Relaxed crystal structures

Li2Ga (Cmcm), relaxed in PBE:
{"group": "Cmcm", "cell": {"a": 4.497, "b": 9.523, "c": 4.345}, "sites": [["Ga", "4c", 0, 0.0784, 0.25], ["Li", "4c", 0, 0.4138, 0.25], ["Li", "4c", 0, 0.759, 0.25]]}

Li2MgGa (Fm-3m), relaxed in PBE:
{"group": "Fm-3m", "cell": {"a": 6.448}, "sites": [["Ga", "4a", 0, 0, 0], ["Mg", "4b", 0.5, 0.5, 0.5], ["Li", "8c", 0.25, 0.25, 0.25]]}

Li3Ga2 (R-3m), relaxed in PBE:
{"group": "R-3m", "cell": {"a": 4.378, "c": 13.798}, "sites": [["Li", "3a", 0, 0, 0], ["Ga", "6c", 0, 0, 0.2008], ["Li", "6c", 0, 0, 0.4037]]}

Li5Ga2 (R-3m), relaxed in PBE:
{"group": "R-3m", "cell": {"a": 4.494, "c": 18.963}, "sites": [["Ga", "6c", 0, 0, 0.0676], ["Li", "6c", 0, 0, 0.211], ["Li", "6c", 0, 0, 0.3532], ["Li", "3b", 0, 0, 0.5]]}

Li8Ga3 (R-3m), relaxed in PBE:
{"group": "R-3m", "cell": {"a": 4.499, "c": 29.902}, "sites": [["Ga", "3a", 0, 0, 0], ["Li", "6c", 0, 0, 0.0907], ["Li", "6c", 0, 0, 0.1795], ["Li", "6c", 0, 0, 0.2718], ["Li", "6c", 0, 0, 0.3646], ["Ga", "6c", 0, 0, 0.4564]]}

Li3Ga (R-3m), relaxed in PBE:
{"group": "R-3m", "cell": {"a": 4.574, "c": 21.284}, "sites": [["Ga", "6c", 0, 0, 0.0616], ["Li", "6c", 0, 0, 0.1895], ["Li", "6c", 0, 0, 0.313], ["Li", "6c", 0, 0, 0.4329]]}

Li13Ga5 (P-3m1), relaxed in PBE:
{"group": "P-3m1", "cell": {"a": 4.496, "c": 16.316}, "sites": [["Ga", "1a", 0, 0, 0], ["Ga", "2d", "1/3", "2/3", 0.2258], ["Ga", "2d", "1/3", "2/3", 0.3847], ["Li", "1b", 0, 0, 0.5], ["Li", "2c", 0, 0, 0.1671], ["Li", "2c", 0, 0, 0.3309], ["Li", "2d", "1/3", "2/3", 0.0576], ["Li", "2d", "1/3", "2/3", 0.5513], ["Li", "2d", "1/3", "2/3", 0.7154], ["Li", "2d", "1/3", "2/3", 0.885]]}

Li8Ga3 (R-3m), relaxed in PBE:
{"group": "R-3m", "cell": {"a": 4.534, "c": 29.304}, "sites": [["Ga", "3a", 0, 0, 0], ["Ga", "6c", 0, 0, 0.0915], ["Li", "6c", 0, 0, 0.1862], ["Li", "6c", 0, 0, 0.2767], ["Li", "6c", 0, 0, 0.3663], ["Li", "6c", 0, 0, 0.4522]]}

Li13Ga5 (Amm2), relaxed in PBE:
{"group": "Amm2", "cell": {"a": 13.396, "b": 4.551, "c": 9.414}, "sites": [["Li", "2a", 0, 0, 0.078], ["Li", "2a", 0, 0, 0.4302], ["Li", "2a", 0, 0, 0.77], ["Ga", "4c", 0.1682, 0, 0.9261], ["Li", "4c", 0.1794, 0, 0.5896], ["Li", "4c", 0.1718, 0, 0.2514], ["Ga", "4c", 0.3337, 0, 0.0789], ["Li", "4c", 0.3396, 0, 0.4135], ["Li", "4c", 0.3369, 0, 0.7637], ["Ga", "2b", 0.5, 0, 0.9234], ["Li", "2b", 0.5, 0, 0.5893], ["Li", "2b", 0.5, 0, 0.2408]]}
